Relaxed surfaces of VCs3Cd2S6 (C2/c)

Miller indices refer to the conventional cell with roughly a = 11.6 Å, b = 12.1 Å, c = 11.4 Å, beta = 105.4°. A slab's termination, or an adsorbate's site, needn't be the most stable one. Unless it was free, the lattice is the bulk crystal's, which may come from another functional.

A (010) slab (8 Cd, 12 Cs, 24 S and 4 V atoms), relaxed in r2SCAN+rVV10:
48
Lattice="11.3707 0 0 3.1329 11.1726 0 0 0 26.0057" pbc="T T F"
Cs 10.767 1.689 8.243
Cs 9.422 9.483 8.243
Cs 4.409 5.586 8.491
S 7.305 1.6 8.627
S 11.832 5.26 8.632
S 8.357 5.912 8.632
S 12.884 9.573 8.627
S 3.018 1.747 8.817
S 5.8 9.426 8.817
Cd 7.676 3.739 9.833
Cd 12.513 7.434 9.833
V 10.094 5.586 9.882
V 2.843 0 10.064
Cd 5.287 1.86 10.072
Cd 3.531 9.313 10.072
S 9.898 3.845 11.147
S 10.291 7.327 11.147
S 1.105 0.287 11.333
S 5.667 3.984 11.319
S 3.151 7.189 11.319
S 7.713 10.885 11.333
Cs 8.528 0 11.576
Cs 2.117 3.852 11.835
Cs 6.701 7.321 11.835
Cs 7.803 3.852 14.171
Cs 12.386 7.321 14.171
Cs 2.843 0 14.43
S 6.791 0.287 14.672
S 11.352 3.984 14.686
S 8.836 7.189 14.686
S 13.398 10.885 14.672
S 4.212 3.845 14.859
S 4.606 7.327 14.859
V 8.528 0 15.942
Cd 10.972 1.86 15.934
Cd 9.217 9.313 15.934
V 4.409 5.586 16.123
Cd 1.991 3.739 16.173
Cd 6.827 7.434 16.173
S 8.704 1.747 17.188
S 11.485 9.426 17.188
S 1.62 1.6 17.379
S 6.147 5.26 17.374
S 2.671 5.912 17.374
S 7.198 9.573 17.379
Cs 10.094 5.586 17.515
Cs 5.082 1.689 17.763
Cs 3.737 9.483 17.763

A (111) slab (8 Cd, 12 Cs, 24 S and 4 V atoms), relaxed in r2SCAN+rVV10:
48
Lattice="8.3499 0 0 -1.8459 15.2062 0 0 0 26.865" pbc="T T F"
S 0.619 3.409 8.384
Cs 2.243 6.452 8.512
Cs -0.859 11.285 8.495
Cs 6.1 1.372 8.569
S 2.029 13.809 8.603
S 5.73 7.954 8.768
S 1.817 9.628 9.815
S -1.091 14.518 10.01
S 5.144 4.763 10.095
Cd 1.302 1.863 10.185
Cd 2.767 11.926 10.157
Cd 7.677 4.23 10.357
Cd 4.216 9.264 10.394
V 1.014 14.442 10.416
V 5.942 6.728 10.531
S 5.105 11.547 10.934
S 3.643 1.176 11.012
S -0.323 6.672 11.092
S 1.349 13.09 12.054
S -0.139 2.581 12.151
S 4.838 7.512 12.22
Cs -0.523 9.999 12.569
Cs 4.672 14.677 12.637
Cs 2.8 4.549 12.791
Cs 3.704 10.657 14.074
Cs 1.832 0.529 14.228
Cs 7.027 5.207 14.296
S 1.666 7.695 14.645
S 6.643 12.625 14.714
S 5.155 2.116 14.811
S 6.827 8.535 15.773
S 1.399 3.659 15.931
S 2.861 14.03 15.853
V 0.562 8.479 16.334
V 5.49 0.764 16.449
Cd 2.288 5.943 16.471
Cd -1.173 10.976 16.508
Cd 3.737 3.28 16.708
Cd 5.202 13.343 16.68
S 1.36 10.443 16.77
S 7.595 0.688 16.855
S 4.687 5.578 17.05
S 0.774 7.253 18.097
S 4.475 1.397 18.262
Cs 0.404 13.834 18.296
Cs 7.363 3.921 18.37
Cs 4.261 8.754 18.353
S 5.885 11.798 18.481

A (131) slab (12 Cd, 18 Cs, 36 S and 6 V atoms), relaxed in r2SCAN+rVV10:
72
Lattice="12.7824 0 0 6.2416 17.2112 0 0 0 27.0993" pbc="T T F"
S 13.034 2.428 7.991
S 17.568 14.184 8.298
S 15.096 7.635 8.501
S 5.786 10.027 9.572
Cd 0.365 0.658 9.671
S 7.732 15.549 9.661
Cd 1.341 3.614 9.832
Cd 4.519 12.159 9.791
S 3.67 4.711 9.87
Cd 3.424 9.356 10.02
Cs 14.408 14.817 9.997
Cs 10.486 3.257 10.135
Cs 12.353 9.322 10.101
V 5.671 14.993 10.078
Cs 6.523 6.799 10.225
Cs 8.482 12.05 10.192
V 2.424 6.443 10.271
Cs 4.157 0.99 10.477
S 14.992 11.49 10.544
S 17.279 16.693 10.683
S 13.195 5.874 10.824
S 9.169 8.811 11.597
S 7.248 3.328 11.748
S 5.687 13.574 11.711
S 1.157 1.946 11.752
S 11.209 14.14 11.795
S 3.293 7.524 11.937
Cs 5.877 9.98 13.063
S 14.417 16.475 13.153
S 10.059 4.782 13.269
S 12.271 11.136 13.27
Cs 7.877 16.004 13.27
Cs 3.503 4.087 13.413
Cd 6.97 1.42 13.478
V 7.958 4.319 13.544
Cd 9.092 7.152 13.453
Cd 9.932 10.059 13.646
V 11.066 12.893 13.556
Cd 12.054 15.791 13.622
Cs 15.521 13.124 13.687
Cs 11.147 1.207 13.829
S 6.753 6.075 13.83
S 8.965 12.429 13.83
S 4.607 0.736 13.947
Cs 13.147 7.231 14.036
S 15.731 9.687 15.163
S 7.815 3.071 15.304
S 17.867 15.265 15.347
S 13.337 3.638 15.388
S 11.776 13.883 15.351
S 9.855 8.4 15.502
S 5.829 11.337 16.275
S 1.745 0.518 16.416
S 4.032 5.721 16.555
Cs 14.867 16.221 16.622
V 16.6 10.769 16.828
Cs 10.542 5.161 16.908
Cs 12.501 10.412 16.874
V 13.353 2.218 17.021
Cs 6.671 7.89 16.999
Cs 8.538 13.954 16.965
Cs 4.616 2.395 17.102
Cd 15.6 7.856 17.08
S 15.354 12.5 17.23
Cd 14.505 5.052 17.309
Cd 17.683 13.597 17.267
S 11.292 1.662 17.438
Cd 18.659 16.553 17.429
S 13.238 7.184 17.528
S 3.928 9.576 18.598
S 1.456 3.027 18.802
S 5.99 14.783 19.109

A (101) slab (12 Cd, 18 Cs, 36 S and 6 V atoms), relaxed in r2SCAN+rVV10 with the first 24 atoms held:
72
Lattice="12.0099 0 0 0 18.308 0 0 0 26.1391" pbc="T T F"
S 10.378 7.093 11.66
S 7.637 16.247 11.66
S 10.394 1.224 11.752
S 7.873 3.624 11.822
S 7.621 10.378 11.752
S 10.142 12.778 11.822
Cd 8.82 8.496 13.038
Cs 1.192 8.698 13.046
Cd 9.195 17.65 13.038
Cs 4.813 17.852 13.046
Cs 1.472 2.398 13.07
V 9.125 2.398 13.07
Cs 4.813 5.252 13.093
Cd 9.195 5.454 13.101
Cs 4.533 11.552 13.07
V 8.89 11.552 13.07
Cs 1.192 14.406 13.093
Cd 8.82 14.608 13.101
S 7.873 1.172 14.317
S 10.142 10.326 14.317
S 10.394 3.572 14.388
S 7.621 12.726 14.388
S 7.637 6.858 14.48
S 10.378 16.012 14.48
S 1.277 2.177 8.538
S 4.238 5.79 8.506
S 4.728 11.331 8.538
S 1.767 14.944 8.506
S 1.506 7.981 8.679
S 4.499 17.135 8.679
Cs 6.554 8.427 8.939
Cs 11.461 17.581 8.939
Cd 2.97 3.782 9.48
Cd 3.035 12.936 9.48
Cd 3.015 0.739 9.595
Cd 2.99 9.893 9.595
Cs 10.947 4.409 9.653
Cs 7.068 13.563 9.653
Cs 7.122 0.821 9.828
V 2.905 6.83 9.844
Cs 10.893 9.975 9.828
V 3.1 15.984 9.844
S 4.394 2.326 10.953
S 1.611 11.48 10.953
S 1.813 5.498 11.124
S 4.098 8.094 11.145
S 4.192 14.652 11.124
S 1.907 17.248 11.145
S 1.907 5.856 14.994
S 4.192 8.452 15.015
S 4.098 15.01 14.994
S 1.813 17.606 15.015
S 4.394 2.47 15.187
S 1.611 11.624 15.187
Cs 7.122 3.975 16.311
V 3.1 7.12 16.295
Cs 10.893 13.129 16.311
V 2.905 16.274 16.295
Cs 10.947 0.387 16.486
Cd 3.015 4.058 16.544
Cs 7.068 9.541 16.486
Cd 2.99 13.212 16.544
Cd 2.97 1.014 16.66
Cd 3.035 10.168 16.66
Cs 11.461 5.523 17.2
Cs 6.554 14.677 17.2
S 4.499 5.969 17.46
S 1.506 15.123 17.46
S 1.277 2.619 17.601
S 1.767 8.16 17.633
S 4.728 11.773 17.601
S 4.238 17.314 17.633
